Relaxed crystal structures

CaCo5P3 (Cmcm), relaxed in r2SCAN:
{"group": "Cmcm", "cell": {"a": 3.543, "b": 11.465, "c": 11.234}, "sites": [["Ca", "4c", 0, 0.1599, 0.25], ["Co", "4a", 0, 0, 0], ["Co", "8f", 0, 0.1976, 0.5672], ["Co", "8f", 0, 0.4479, 0.1472], ["P", "4c", 0, 0.8781, 0.25], ["P", "8f", 0, 0.3811, 0.5393]]}

BaCo5As3 (Cmcm), relaxed in r2SCAN:
{"group": "Cmcm", "cell": {"a": 3.892, "b": 12.261, "c": 11.888}, "sites": [["Ba", "4c", 0, 0.1694, 0.25], ["Co", "4a", 0, 0, 0], ["Co", "8f", 0, 0.1862, 0.5607], ["Co", "8f", 0, 0.4514, 0.147], ["As", "4c", 0, 0.8889, 0.25], ["As", "8f", 0, 0.3754, 0.5385]]}

BaCo5P3 (Cmcm), relaxed in r2SCAN:
{"group": "Cmcm", "cell": {"a": 3.615, "b": 11.758, "c": 11.56}, "sites": [["Ba", "4c", 0, 0.1624, 0.25], ["Co", "4a", 0, 0, 0], ["Co", "8f", 0, 0.1958, 0.5627], ["Co", "8f", 0, 0.4467, 0.1479], ["P", "4c", 0, 0.8846, 0.25], ["P", "8f", 0, 0.38, 0.5302]]}

CaRh5P3 (Cmcm), relaxed in r2SCAN:
{"group": "Cmcm", "cell": {"a": 3.873, "b": 12.03, "c": 12.082}, "sites": [["Ca", "4c", 0, 0.1508, 0.25], ["Rh", "4a", 0, 0, 0], ["Rh", "8f", 0, 0.2093, 0.5755], ["Rh", "8f", 0, 0.4385, 0.14], ["P", "4c", 0, 0.8868, 0.25], ["P", "8f", 0, 0.389, 0.546]]}

CaCo5As3 (Cmcm), relaxed in r2SCAN:
{"group": "Cmcm", "cell": {"a": 3.71, "b": 12.006, "c": 11.568}, "sites": [["Ca", "4c", 0, 0.1624, 0.25], ["Co", "4a", 0, 0, 0], ["Co", "8f", 0, 0.193, 0.5643], ["Co", "8f", 0, 0.4521, 0.1487], ["As", "4c", 0, 0.8797, 0.25], ["As", "8f", 0, 0.3795, 0.5433]]}

BaRh5P3 (Cmcm), relaxed in r2SCAN:
{"group": "Cmcm", "cell": {"a": 3.888, "b": 12.244, "c": 12.383}, "sites": [["Ba", "4c", 0, 0.1593, 0.25], ["Rh", "4a", 0, 0, 0], ["Rh", "8f", 0, 0.2056, 0.5694], ["Rh", "8f", 0, 0.4396, 0.1405], ["P", "4c", 0, 0.8917, 0.25], ["P", "8f", 0, 0.3858, 0.5365]]}

CaRh5As3 (Cmcm), relaxed in r2SCAN:
{"group": "Cmcm", "cell": {"a": 3.968, "b": 12.555, "c": 12.334}, "sites": [["Ca", "4c", 0, 0.1633, 0.25], ["Rh", "4a", 0, 0, 0], ["Rh", "8f", 0, 0.2032, 0.5727], ["Rh", "8f", 0, 0.4391, 0.139], ["As", "4c", 0, 0.8926, 0.25], ["As", "8f", 0, 0.3856, 0.5496]]}
